Relaxed structures from a DFT study of the 180° domain wall on (10-10) in wurtzite Al0.750Mg0.167Ta0.083N

They can include metastable forms and reference structures, such as a clean host or a free molecule. Learned potentials proposed many of the starting structures, and made any amorphous part.

The alloy with the wall at one place (Al81Mg18N108Ta9), relaxed in r2SCAN+rVV10:
216
Lattice="9.9566 0 0.0041 0 9.5764 0.0013 0.0097 1.6012 24.9207" pbc="T T T"
N 2.743 2.195 0.879
N 7.638 5.477 0.877
Mg 9.823 5.491 0.919
N 2.672 5.618 0.892
Al 4.584 5.578 0.932
N 7.743 8.646 0.906
Al 4.606 2.327 0.987
N 7.645 2.339 1.018
Al 9.795 2.314 0.988
Al 4.592 8.594 0.959
Al 9.782 8.656 0.954
N 2.737 8.702 1.146
N 0.198 0.707 1.842
Al 7.072 4.037 1.817
Al 7.121 6.99 1.809
N 5.29 7.094 1.75
Ta 7.173 0.635 1.854
Al 2.188 0.715 1.873
N 5.258 0.72 1.887
N 0.166 3.781 1.918
Mg 2.201 3.921 1.878
N 5.18 3.907 1.889
Al 2.144 7.088 1.932
N 0.251 7.195 1.91
N 7.704 7.054 3.639
Al 4.554 0.661 3.746
N 7.779 0.682 3.72
Al 9.799 0.675 3.724
N 2.718 0.861 3.674
N 7.697 3.933 3.667
Al 9.707 3.912 3.672
Al 4.571 3.987 3.719
N 2.642 6.95 3.695
Mg 4.644 7.093 3.692
Al 9.665 7.104 3.686
N 2.744 3.899 3.875
N 5.326 8.822 4.542
N 0.176 2.314 4.627
Al 2.143 2.345 4.636
N 5.242 2.327 4.644
Ta 7.174 2.333 4.61
N 0.188 5.461 4.612
Al 2.138 5.498 4.64
Al 7.123 5.565 4.602
N 0.092 8.689 4.593
N 5.298 5.369 4.722
Mg 2.17 8.642 4.662
Al 7.133 8.55 4.671
N 7.782 2.399 6.448
Al 4.583 5.539 6.439
N 7.748 5.516 6.446
Al 9.716 5.537 6.444
N 7.721 8.537 6.42
Al 9.641 8.644 6.425
N 2.65 2.327 6.498
Al 4.52 2.329 6.483
Al 9.781 2.3 6.488
N 2.702 5.488 6.494
Mg 4.661 8.655 6.453
N 2.666 8.703 6.623
N 0.182 0.704 7.285
N 0.267 7.077 7.257
Mg 7.25 0.613 7.436
Al 2.082 0.661 7.38
N 5.183 0.884 7.402
N 0.187 3.917 7.409
Al 2.129 3.945 7.406
N 5.221 3.893 7.42
Ta 7.171 3.971 7.438
N 5.252 6.928 7.437
Al 2.136 7.126 7.398
Al 7.104 7.119 7.44
Ta 4.725 0.744 9.238
N 2.745 0.755 9.243
N 2.72 3.928 9.204
Al 4.612 7.02 9.194
N 2.715 7.063 9.232
N 7.607 7.071 9.236
Mg 9.671 7.097 9.227
Mg 9.603 0.715 9.284
N 7.728 3.949 9.297
Al 9.73 3.937 9.313
Al 4.578 3.98 9.308
N 7.501 0.743 9.418
N 5.234 8.625 10.015
Al 7.152 8.643 10.109
Al 7.153 2.341 10.191
N 0.265 2.406 10.205
Al 2.125 2.37 10.168
N 5.242 2.432 10.199
N 0.275 5.428 10.224
Al 2.132 5.524 10.184
N 5.214 5.489 10.191
Al 7.115 5.583 10.22
Al 2.104 8.627 10.193
N 0.274 8.703 10.263
N 2.79 2.411 11.896
N 2.651 8.614 11.939
Al 4.627 2.382 12.034
Al 9.697 2.408 11.999
N 7.736 2.454 11.965
N 2.744 5.52 11.995
Al 4.617 5.521 12.025
N 7.732 5.489 12.007
Al 9.667 5.479 12.013
N 7.693 8.612 11.961
Al 9.717 8.644 11.999
Mg 4.637 8.671 12.026
N 0.309 3.925 12.844
Al 2.189 3.917 12.848
Al 7.136 7.048 12.85
N 5.41 0.866 12.89
N 5.219 3.923 12.888
Al 7.092 3.965 12.903
N 5.287 7.002 12.906
N 0.178 7.07 12.93
Al 2.15 7.118 12.864
Mg 2.185 10.306 12.85
Ta 7.43 10.316 12.905
N 9.764 10.321 12.991
N 2.659 3.811 14.676
N 7.515 3.815 14.723
Al 4.656 3.891 14.701
Al 5.254 7.111 14.748
N 2.254 7.222 14.736
Mg 0.33 3.887 14.844
Al 0.374 7.148 14.813
N 7.285 7.195 14.765
Al 5.305 10.315 14.805
Al 0.351 10.301 14.857
N 2.22 10.304 14.86
N 7.274 10.291 14.877
N 5.041 5.491 15.561
Al 2.819 2.244 15.709
N 4.761 2.255 15.696
Ta 7.66 5.468 15.653
Mg 2.846 5.577 15.704
Al 2.805 8.734 15.656
N 4.762 8.716 15.653
Al 7.894 8.723 15.695
N 9.729 8.707 15.711
N 9.723 2.195 15.828
Al 7.888 2.289 15.773
N 9.634 5.639 15.782
Al 5.306 2.304 17.521
Al 0.382 8.722 17.514
N 2.25 8.77 17.47
Al 5.293 8.761 17.491
N 7.249 8.811 17.477
Al 0.378 2.277 17.565
N 2.25 2.28 17.55
N 7.238 2.304 17.553
N 2.208 5.417 17.602
Mg 5.174 5.429 17.557
N 7.329 5.385 17.605
Al 0.374 5.497 17.573
N 9.556 7.138 18.344
N 4.665 3.735 18.408
Al 2.844 3.882 18.382
Al 2.846 10.27 18.371
Al 7.863 3.798 18.519
N 9.744 3.876 18.465
Mg 2.911 7.107 18.468
Ta 7.591 7.126 18.488
N 5.149 7.232 18.499
N 4.754 10.284 18.452
Al 7.844 10.344 18.457
N 9.727 10.277 18.49
Al 0.316 3.911 20.284
N 2.262 3.921 20.287
Mg 5.334 3.921 20.262
N 7.392 3.864 20.323
Mg 0.36 7.12 20.329
Al 0.32 10.243 20.287
N 2.259 10.237 20.252
Al 5.334 10.232 20.268
N 7.24 10.285 20.272
N 2.363 7.122 20.381
Al 5.248 7.126 20.362
N 7.29 7.096 20.427
Al 7.892 2.272 21.128
N 4.725 5.578 21.144
Ta 2.791 2.293 21.206
N 9.812 2.281 21.216
Al 7.906 5.443 21.198
Al 2.89 5.587 21.207
N 4.712 2.177 21.316
N 9.751 5.373 21.27
Al 2.88 8.619 21.25
N 4.8 8.738 21.262
Al 7.839 8.744 21.273
N 9.671 8.831 21.27
N 7.294 2.234 22.984
N 2.209 2.441 23.049
Al 0.414 5.543 23.01
N 7.347 5.534 23.027
Mg 5.233 5.577 23.04
N 2.232 8.638 22.98
Al 0.387 8.671 23
Al 5.313 2.214 23.127
Al 0.324 2.293 23.056
N 2.319 5.473 23.084
Al 5.324 8.715 23.125
N 7.245 8.695 23.064
N 9.737 7.095 23.79
Ta 7.65 3.919 23.939
Al 2.833 7.154 23.945
Al 7.878 7.152 23.948
Al 7.87 10.206 23.906
Al 2.921 3.939 23.968
N 9.653 3.888 23.978
N 4.734 7.217 24.004
Mg 2.741 10.251 24.036
N 4.883 10.292 24.038
N 9.783 10.299 23.97
N 4.97 3.799 24.054

The alloy with the wall at one place (Al81Mg18N108Ta9), relaxed in r2SCAN+rVV10:
216
Lattice="9.9566 0 -0.0079 0 9.5764 -0.0011 -0.0203 1.5947 24.9277" pbc="T T T"
Al 4.572 2.325 0.942
N 2.682 2.431 0.9
N 7.671 2.405 0.909
Al 9.698 2.352 0.939
N 2.679 8.562 0.895
N 7.576 8.588 0.876
Mg 9.84 8.621 0.919
N 2.768 5.505 1.037
Al 4.627 5.519 1.004
N 7.677 5.502 1.042
Al 9.668 5.51 0.969
Al 4.586 8.654 0.959
Mg 2.08 0.72 1.746
N 5.284 0.718 1.724
Ta 7.27 0.673 1.802
N 0.224 3.933 1.824
Al 2.165 3.941 1.834
N 9.869 0.793 1.865
N 5.209 3.899 1.863
Al 7.056 3.926 1.852
Al 2.154 7.046 1.87
N 5.197 7.088 1.889
Al 7.063 7.088 1.919
N 0.268 6.95 1.952
Al 9.642 3.939 3.637
N 2.732 3.998 3.635
N 7.686 4.007 3.641
N 2.317 0.632 3.741
N 7.531 0.609 3.743
Al 0.206 0.711 3.696
Mg 4.48 0.697 3.716
Al 4.594 3.951 3.687
N 2.696 7.074 3.723
Al 4.592 7.088 3.709
N 7.695 7.077 3.699
Al 9.601 7.064 3.693
N 9.843 2.341 4.517
Al 2.126 5.484 4.536
N 5.206 8.577 4.535
Ta 7.294 2.325 4.648
N 0.214 5.485 4.638
N 5.201 5.5 4.614
Al 7.079 5.548 4.605
N 0.164 8.612 4.644
Al 2.089 8.623 4.588
Al 7.019 8.586 4.641
Mg 2.072 2.389 4.657
N 5.305 2.463 4.665
N 2.738 5.449 6.404
Al 4.675 5.449 6.44
Al 9.581 5.442 6.426
N 7.673 5.482 6.429
Mg 4.677 8.7 6.436
Al 9.551 8.703 6.422
Al 4.601 2.326 6.506
N 7.616 2.327 6.545
Mg 9.709 2.326 6.531
N 2.581 8.669 6.451
N 7.638 8.656 6.482
N 2.701 2.293 6.574
Al 7.031 0.706 7.335
N 5.231 0.81 7.319
Al 7.046 7.046 7.297
N 0.217 0.556 7.4
Al 2.097 0.727 7.405
Al 2.132 3.846 7.426
N 5.201 3.921 7.387
Al 7.073 3.93 7.405
N 5.184 6.958 7.442
N 0.183 7.075 7.399
Ta 2.16 7.065 7.367
N 0.27 4.068 7.454
N 2.529 0.671 9.238
Al 9.702 0.738 9.162
Mg 4.575 0.783 9.208
N 7.696 0.754 9.172
N 2.765 3.809 9.152
Al 4.605 3.856 9.219
N 7.698 3.932 9.188
Al 9.626 3.948 9.218
Al 4.653 7.048 9.213
N 7.679 7.018 9.163
N 2.752 7.218 9.207
Al 9.624 7.009 9.271
N 0.157 2.326 9.963
Al 2.093 2.324 10.084
N 5.303 2.409 10.144
Al 7.154 2.385 10.116
Al 7.05 5.416 10.061
N 5.147 5.499 10.118
Al 2.074 8.727 10.128
Ta 7.278 8.694 10.096
Mg 2.266 5.433 10.199
N 0.118 5.506 10.211
N 5.342 8.578 10.154
N 9.943 8.662 10.172
N 2.308 2.407 11.896
Mg 0.261 2.333 12.015
Al 5.25 2.337 11.993
N 7.298 2.304 12.023
Al 5.11 5.448 12.012
N 7.167 5.443 11.984
N 2.213 8.573 11.955
Al 0.403 5.424 12.062
Al 0.35 8.702 12.084
Al 5.169 8.72 12.052
N 7.261 8.723 12.101
N 2.265 5.509 12.227
N 4.706 3.883 12.817
Al 2.812 3.837 12.93
Ta 7.74 7.008 12.924
N 4.778 7.12 12.905
Mg 2.762 10.337 12.9
N 4.87 10.292 12.918
Al 7.844 10.388 12.947
Al 7.822 3.844 12.963
N 9.646 4.027 12.994
Al 2.786 7.105 12.955
N 9.66 7.076 12.956
N 9.672 10.151 13.038
N 2.202 3.724 14.727
N 2.205 7.263 14.736
Al 0.352 3.889 14.751
Mg 5.241 3.899 14.77
N 7.323 3.877 14.755
Al 0.397 7.044 14.828
N 7.204 7.03 14.807
Al 5.122 7.058 14.785
Al 0.394 10.336 14.779
Al 5.201 10.327 14.752
N 7.206 10.327 14.783
N 2.222 10.273 14.912
N 4.741 5.587 15.618
Al 2.804 2.28 15.719
N 9.687 2.27 15.695
Al 7.822 2.389 15.679
Mg 2.768 5.454 15.692
N 9.754 5.503 15.674
Al 2.81 8.726 15.694
N 4.792 8.708 15.668
Ta 7.727 8.706 15.704
N 9.65 8.701 15.733
N 4.696 2.174 15.779
Al 7.837 5.336 15.785
Al 5.192 2.302 17.543
N 7.186 2.309 17.526
Al 0.368 2.381 17.494
Mg 5.251 5.425 17.49
N 7.277 5.392 17.503
Al 5.127 8.732 17.521
N 7.109 8.763 17.548
N 2.236 2.292 17.571
Al 0.35 5.487 17.556
Al 0.419 8.646 17.588
N 2.306 8.717 17.555
N 2.232 5.46 17.692
N 9.663 3.873 18.318
N 9.831 7.117 18.343
N 4.697 3.747 18.531
Al 2.817 3.884 18.521
Al 7.816 3.963 18.475
Mg 7.833 6.981 18.525
Al 2.731 7.057 18.469
N 4.696 7.21 18.466
Al 2.802 10.323 18.484
N 4.753 10.277 18.52
Ta 7.747 10.338 18.52
N 9.686 10.289 18.451
Al 5.261 3.813 20.285
Mg 0.294 3.903 20.298
N 2.334 3.859 20.324
N 7.195 3.884 20.308
Mg 0.377 7.083 20.32
N 2.519 7.117 20.35
Ta 5.101 7.111 20.345
N 2.237 10.309 20.294
Al 0.339 10.316 20.417
N 7.147 10.315 20.375
Al 5.202 10.351 20.369
N 7.08 7.126 20.479
N 4.69 5.413 21.135
Al 2.741 5.424 21.218
Al 7.808 5.462 21.23
Al 7.832 8.702 21.248
N 9.659 8.779 21.222
N 9.635 2.224 21.268
Al 2.792 2.335 21.262
N 4.72 2.292 21.296
Al 7.802 2.373 21.303
N 9.614 5.517 21.318
Al 2.733 8.744 21.257
N 4.688 8.797 21.331
N 2.195 5.407 22.999
Al 0.292 5.477 23.045
Al 0.281 8.743 23.034
N 2.156 8.792 22.995
N 7.19 8.813 23.012
Al 0.309 2.298 23.059
N 2.197 2.297 23.071
Al 5.255 2.305 23.138
N 7.172 2.325 23.099
Mg 5.157 5.435 23.124
N 7.255 5.436 23.064
Al 5.26 8.8 23.159
Al 7.803 3.878 23.934
Al 7.835 10.344 23.922
N 9.669 10.3 23.85
N 4.659 3.779 24.029
Al 2.755 3.891 23.954
N 9.691 3.893 23.97
Mg 2.65 7.11 23.972
Ta 7.449 7.104 24.004
N 9.581 7.132 23.965
Al 2.736 10.283 23.953
N 4.686 10.31 23.989
N 5.193 7.218 24.125

The alloy with the wall at one place (Al81Mg18N108Ta9), relaxed in r2SCAN+rVV10:
216
Lattice="9.9566 0 0 0 9.5764 0 -0.04 1.5918 24.9279" pbc="T T T"
Al 4.572 2.327 0.94
N 2.682 2.433 0.898
N 7.671 2.407 0.907
Al 9.7 2.354 0.946
N 2.68 8.565 0.897
N 7.577 8.59 0.873
Mg 9.842 8.624 0.926
N 2.768 5.507 1.037
Al 4.627 5.521 0.999
N 7.678 5.504 1.041
Al 9.669 5.512 0.979
Al 4.586 8.656 0.959
Mg 2.081 0.724 1.75
N 5.284 0.721 1.722
Ta 7.269 0.676 1.797
N 0.224 3.933 1.826
Al 2.163 3.942 1.832
N 9.873 0.796 1.874
N 5.21 3.902 1.859
Al 7.056 3.928 1.851
Al 2.154 7.049 1.871
N 5.198 7.088 1.884
Al 7.065 7.089 1.915
N 0.27 6.954 1.953
Al 9.642 3.939 3.65
N 2.73 3.997 3.632
N 7.688 4.009 3.64
N 2.322 0.64 3.744
N 7.54 0.612 3.737
Al 0.199 0.714 3.699
Mg 4.486 0.703 3.719
Al 4.593 3.954 3.68
N 2.696 7.077 3.728
Al 4.594 7.087 3.703
N 7.7 7.077 3.695
Al 9.605 7.067 3.704
N 9.837 2.339 4.538
Al 2.119 5.482 4.531
N 5.222 8.575 4.516
Ta 7.3 2.325 4.643
N 0.209 5.486 4.633
N 5.198 5.502 4.611
Al 7.075 5.551 4.598
Al 2.089 8.631 4.585
Al 7.034 8.587 4.631
Mg 2.064 2.394 4.661
N 5.314 2.473 4.653
N 0.167 8.62 4.654
N 2.73 5.421 6.396
Al 4.656 5.438 6.437
N 7.663 5.497 6.427
Al 9.572 5.451 6.434
N 2.61 8.688 6.444
Mg 4.676 8.691 6.405
Al 4.604 2.349 6.495
N 7.612 2.315 6.547
N 7.648 8.656 6.479
Al 9.571 8.707 6.455
N 2.724 2.311 6.574
Mg 9.686 2.293 6.569
N 5.202 0.807 7.246
Al 7.008 0.693 7.309
Ta 2.2 7.07 7.343
Al 7.013 7.056 7.269
N 0.277 0.547 7.432
Al 2.177 0.732 7.377
Al 2.123 3.852 7.388
N 5.196 3.925 7.37
Al 7.093 3.933 7.377
N 0.225 4.05 7.412
N 5.114 6.962 7.431
N 0.207 7.066 7.359
Mg 4.997 0.741 9.204
N 7.307 0.722 9.2
N 2.229 3.826 9.226
N 7.23 3.906 9.25
N 7.273 7.044 9.197
N 2.342 0.693 9.308
Al 0.393 0.751 9.263
Al 0.352 3.882 9.266
Al 5.265 3.91 9.289
Al 5.209 7.019 9.287
Al 0.305 7.052 9.319
N 2.226 7.184 9.271
N 9.656 2.292 10.013
Al 7.815 2.352 10.118
Al 7.814 5.415 10.107
Ta 7.71 8.707 10.095
Al 2.853 2.366 10.197
N 4.74 2.416 10.202
N 4.855 5.493 10.188
N 9.708 5.504 10.215
N 4.77 8.561 10.229
Al 2.854 8.704 10.214
N 9.681 8.676 10.199
Mg 2.81 5.426 10.258
N 2.314 2.407 11.938
Mg 0.327 2.326 11.983
Al 5.264 2.342 11.978
N 7.254 2.312 11.963
Al 0.391 5.418 12.046
Al 5.194 5.446 12.004
N 7.208 5.457 11.964
N 2.232 8.578 11.96
Al 5.161 8.716 12.034
N 7.195 8.731 12.034
Al 0.399 8.715 12.069
N 2.221 5.514 12.208
N 4.731 3.898 12.832
Ta 7.714 7.039 12.918
N 4.808 7.107 12.934
N 9.64 7.094 12.938
Mg 2.787 10.34 12.941
N 4.89 10.296 12.932
Al 7.804 10.392 12.921
Al 7.812 3.836 12.957
Al 2.826 3.854 12.951
N 9.642 4.007 12.978
Al 2.801 7.091 12.963
N 9.652 10.15 13.016
N 2.2 3.734 14.736
Al 0.348 3.888 14.737
N 7.325 3.874 14.75
N 2.201 7.26 14.735
Mg 5.241 3.902 14.782
Al 0.39 7.045 14.813
N 7.208 7.033 14.81
Al 5.123 7.054 14.799
Al 0.379 10.336 14.763
Al 5.205 10.328 14.757
N 7.211 10.326 14.774
N 2.206 10.273 14.922
N 4.74 5.587 15.638
Al 2.8 2.282 15.723
N 9.686 2.271 15.695
Al 7.822 2.388 15.676
Mg 2.767 5.458 15.705
N 9.751 5.503 15.669
Al 2.806 8.726 15.696
N 4.789 8.71 15.676
Ta 7.725 8.708 15.705
N 9.648 8.701 15.732
N 4.692 2.173 15.785
Al 7.836 5.336 15.779
Al 5.189 2.303 17.547
N 7.185 2.309 17.523
Al 0.367 2.381 17.488
Mg 5.254 5.425 17.503
N 7.28 5.391 17.5
Al 5.124 8.733 17.526
N 2.233 2.293 17.573
Al 0.346 5.488 17.55
Al 0.418 8.647 17.583
N 2.304 8.716 17.556
N 7.108 8.765 17.55
N 2.226 5.462 17.699
N 9.662 3.873 18.322
N 9.827 7.118 18.346
N 4.695 3.747 18.536
Al 2.814 3.885 18.523
Al 7.816 3.962 18.473
Mg 7.83 6.982 18.523
Al 2.73 7.058 18.472
N 4.694 7.212 18.471
Al 2.8 10.323 18.485
N 4.75 10.278 18.523
Ta 7.746 10.34 18.519
N 9.685 10.29 18.455
Al 5.26 3.813 20.288
Mg 0.293 3.904 20.295
N 2.332 3.86 20.326
N 7.194 3.884 20.306
Mg 0.375 7.084 20.317
Ta 5.101 7.113 20.348
N 2.236 10.31 20.295
N 2.517 7.118 20.352
Al 0.339 10.316 20.415
N 7.146 10.316 20.375
Al 5.201 10.352 20.37
N 7.08 7.127 20.478
N 4.689 5.414 21.137
Al 2.74 5.425 21.219
Al 7.809 5.463 21.229
Al 7.832 8.703 21.247
N 9.659 8.779 21.229
N 9.635 2.225 21.275
Al 2.792 2.336 21.262
N 4.719 2.293 21.297
Al 7.801 2.374 21.302
N 9.614 5.518 21.324
Al 2.732 8.745 21.258
N 4.687 8.799 21.333
N 2.193 5.408 23
Al 0.291 5.478 23.044
Al 0.281 8.744 23.033
N 2.155 8.794 22.996
N 7.191 8.814 23.012
Al 0.31 2.3 23.058
N 2.197 2.298 23.071
Al 5.255 2.306 23.139
N 7.172 2.327 23.098
Mg 5.158 5.435 23.124
N 7.256 5.437 23.063
Al 5.261 8.801 23.16
Al 7.804 3.879 23.933
Al 7.836 10.345 23.921
N 9.669 10.302 23.858
N 4.658 3.78 24.028
Al 2.755 3.892 23.953
N 9.691 3.894 23.977
Mg 2.643 7.111 23.973
Ta 7.451 7.105 24.003
N 9.583 7.133 23.974
Al 2.735 10.284 23.954
N 4.686 10.311 23.99
N 5.196 7.219 24.124

The alloy with the wall at one place (Al81Mg18N108Ta9), relaxed in r2SCAN+rVV10:
216
Lattice="9.9566 0 0 0 9.5764 0 -0.04 1.5918 24.9279" pbc="T T T"
Al 4.585 2.324 0.945
N 2.695 2.431 0.905
N 7.68 2.405 0.911
N 2.692 8.561 0.901
N 7.586 8.587 0.877
Mg 9.849 8.619 0.931
Al 9.708 2.351 0.95
N 2.78 5.505 1.043
Al 4.638 5.519 1.007
N 7.688 5.501 1.045
Al 9.678 5.509 0.981
Al 4.599 8.653 0.962
Mg 2.092 0.72 1.749
N 5.295 0.717 1.727
Ta 7.281 0.673 1.804
N 0.235 3.932 1.828
Al 2.175 3.94 1.839
N 9.88 0.792 1.877
N 5.22 3.899 1.867
Al 7.066 3.926 1.855
Al 2.164 7.046 1.876
N 5.208 7.087 1.892
Al 7.074 7.086 1.921
N 0.279 6.95 1.957
Al 9.651 3.938 3.648
N 2.741 3.998 3.64
N 7.695 4.006 3.646
N 2.327 0.633 3.745
N 7.538 0.61 3.746
Al 0.22 0.712 3.698
Mg 4.49 0.696 3.719
Al 4.603 3.953 3.689
N 2.704 7.075 3.729
Al 4.6 7.088 3.712
N 7.704 7.077 3.703
Al 9.611 7.065 3.705
N 9.855 2.34 4.527
Al 2.133 5.484 4.54
N 5.214 8.575 4.538
N 0.22 5.484 4.642
N 5.21 5.5 4.618
Al 7.088 5.549 4.61
N 0.175 8.614 4.648
Al 2.099 8.625 4.595
Al 7.028 8.585 4.644
Ta 7.298 2.325 4.651
Mg 2.084 2.39 4.664
N 5.311 2.464 4.669
N 2.743 5.447 6.405
Al 9.585 5.442 6.437
Al 4.679 5.451 6.442
N 7.677 5.483 6.437
Mg 4.685 8.698 6.438
Al 9.558 8.706 6.432
Al 4.609 2.326 6.508
N 7.624 2.329 6.547
Mg 9.715 2.324 6.536
N 2.59 8.677 6.459
N 7.646 8.653 6.482
N 2.709 2.296 6.586
Al 7.052 0.704 7.341
N 5.251 0.808 7.31
Al 7.05 7.048 7.305
N 0.218 0.559 7.412
Al 2.099 0.73 7.415
Al 2.136 3.85 7.435
N 5.204 3.924 7.39
Al 7.077 3.929 7.414
N 0.189 7.077 7.393
Ta 2.167 7.066 7.369
N 0.27 4.062 7.456
N 5.185 6.956 7.457
N 2.535 0.677 9.247
N 7.704 0.746 9.186
Al 9.731 0.745 9.19
Mg 4.574 0.776 9.176
N 2.762 3.84 9.165
Al 4.609 3.876 9.214
N 7.685 3.912 9.201
Al 9.619 3.927 9.22
Al 4.646 7.024 9.229
N 7.683 7.038 9.167
N 2.739 7.203 9.209
Al 9.627 7.034 9.258
N 0.226 2.334 9.993
Al 2.119 2.335 10.099
Al 7.084 2.376 10.144
Al 7.073 5.412 10.101
Ta 7.233 8.692 10.107
N 5.246 2.397 10.153
Mg 2.151 5.431 10.222
N 0.084 5.512 10.184
N 5.186 5.501 10.165
N 5.327 8.573 10.197
N 0.083 8.658 10.186
Al 2.075 8.733 10.154
N 7.619 2.287 11.932
N 2.728 2.433 11.875
Al 4.6 2.382 11.907
N 2.727 8.581 11.882
Mg 9.675 2.3 11.984
Al 4.574 5.397 11.982
N 7.67 5.469 11.952
Al 9.667 5.468 12.009
Al 4.556 8.728 11.963
N 7.692 8.71 12.061
Al 9.721 8.706 12.079
N 2.752 5.512 12.166
N 5.261 3.896 12.755
Al 2.138 7.099 12.835
Al 7.083 0.826 12.853
Al 7.112 3.805 12.873
Al 2.144 3.884 12.909
N 0.228 4.008 12.935
Ta 7.111 7.028 12.939
N 0.167 7.082 12.92
N 5.18 7.131 12.899
Mg 2.228 10.326 12.882
N 5.157 10.28 12.856
N 0.12 10.18 13.013
N 7.39 3.886 14.716
Al 4.489 7.086 14.741
N 2.377 7.258 14.726
N 2.215 3.706 14.774
Al 0.339 3.87 14.786
Mg 5.19 3.915 14.782
Al 0.43 7.047 14.812
N 7.488 7.019 14.811
Al 0.407 10.348 14.798
Al 5.138 10.307 14.77
N 7.19 10.306 14.767
N 2.253 10.306 14.949
Al 7.828 2.377 15.633
N 4.706 5.6 15.6
Al 2.829 2.287 15.748
N 9.686 2.262 15.724
N 9.834 5.497 15.698
N 4.713 8.715 15.67
Ta 7.801 8.702 15.673
N 9.738 8.706 15.745
N 4.716 2.183 15.782
Al 7.907 5.341 15.751
Mg 2.725 5.374 15.762
Al 2.767 8.791 15.759
Al 5.216 2.301 17.547
N 7.201 2.299 17.509
Al 0.375 2.376 17.51
Mg 5.281 5.434 17.455
N 7.304 5.373 17.465
Al 5.153 8.717 17.5
N 7.127 8.751 17.51
N 2.248 2.292 17.593
Al 0.355 5.484 17.583
Al 0.415 8.644 17.614
N 2.295 8.715 17.593
N 2.233 5.459 17.737
N 9.674 3.868 18.341
N 9.822 7.112 18.363
N 4.716 3.754 18.524
Al 2.834 3.88 18.543
Al 7.827 3.953 18.46
Mg 7.825 6.971 18.503
Al 2.75 7.056 18.488
N 4.713 7.205 18.46
Al 2.819 10.323 18.504
N 4.773 10.266 18.512
Ta 7.746 10.326 18.505
N 9.687 10.288 18.47
Al 5.276 3.813 20.282
Mg 0.308 3.899 20.308
N 2.35 3.855 20.341
N 7.208 3.881 20.301
Mg 0.383 7.08 20.327
Ta 5.116 7.109 20.343
N 2.249 10.307 20.307
N 2.532 7.116 20.362
Al 0.347 10.314 20.423
Al 5.218 10.346 20.367
N 7.16 10.31 20.367
N 7.092 7.122 20.471
N 4.705 5.412 21.137
Al 2.755 5.423 21.228
Al 7.822 5.458 21.227
Al 7.845 8.699 21.244
N 9.671 8.776 21.236
N 9.647 2.221 21.284
Al 2.808 2.331 21.273
N 4.735 2.289 21.293
Al 7.813 2.369 21.298
N 9.627 5.513 21.332
Al 2.746 8.742 21.266
N 4.702 8.794 21.332
N 2.207 5.406 23.007
Al 0.292 8.741 23.039
N 2.168 8.79 23.003
N 7.203 8.809 23.011
Al 0.321 2.296 23.065
N 2.209 2.295 23.08
Al 5.269 2.303 23.139
N 7.184 2.323 23.097
Mg 5.17 5.433 23.126
N 7.268 5.435 23.063
Al 0.303 5.475 23.051
Al 5.273 8.797 23.161
Al 7.814 3.876 23.934
Al 7.847 10.342 23.922
N 9.68 10.298 23.863
N 4.671 3.777 24.031
Al 2.768 3.889 23.96
N 9.702 3.891 23.983
Mg 2.657 7.108 23.98
Ta 7.461 7.102 24.005
N 9.594 7.13 23.978
Al 2.748 10.28 23.96
N 4.699 10.308 23.991
N 5.207 7.216 24.129
